Relaxed crystal structures

Sc2Zr5O13 (P-1), relaxed in r2SCAN:
{"group": "P-1", "cell": {"a": 8, "b": 7.981, "c": 8.005, "alpha": 73.47, "beta": 73.47, "gamma": 73.68}, "sites": [["Zr", "1a", 0, 0, 0], ["Zr", "1h", 0.5, 0.5, 0.5], ["Sc", "2i", 0.7099, 0.8938, 0.4081], ["Sc", "2i", 0.8977, 0.4103, 0.7037], ["Zr", "2i", 0.4064, 0.7101, 0.897], ["Zr", "2i", 0.2088, 0.3618, 0.9509], ["Zr", "2i", 0.3667, 0.9452, 0.2199], ["Zr", "2i", 0.9536, 0.214, 0.37], ["O", "2i", 0.1395, 0.1349, 0.1417], ["O", "2i", 0.8332, 0.0102, 0.5451], ["O", "2i", 0.0101, 0.5499, 0.8339], ["O", "2i", 0.5489, 0.833, 0.0119], ["O", "2i", 0.4546, 0.2436, 0.6258], ["O", "2i", 0.2453, 0.6318, 0.453], ["O", "2i", 0.6254, 0.4581, 0.2415], ["O", "2i", 0.3286, 0.4718, 0.1009], ["O", "2i", 0.4732, 0.1031, 0.322], ["O", "2i", 0.1006, 0.3262, 0.4741], ["O", "2i", 0.1152, 0.2152, 0.8166], ["O", "2i", 0.219, 0.8129, 0.1128], ["O", "2i", 0.8132, 0.1204, 0.2133]]}
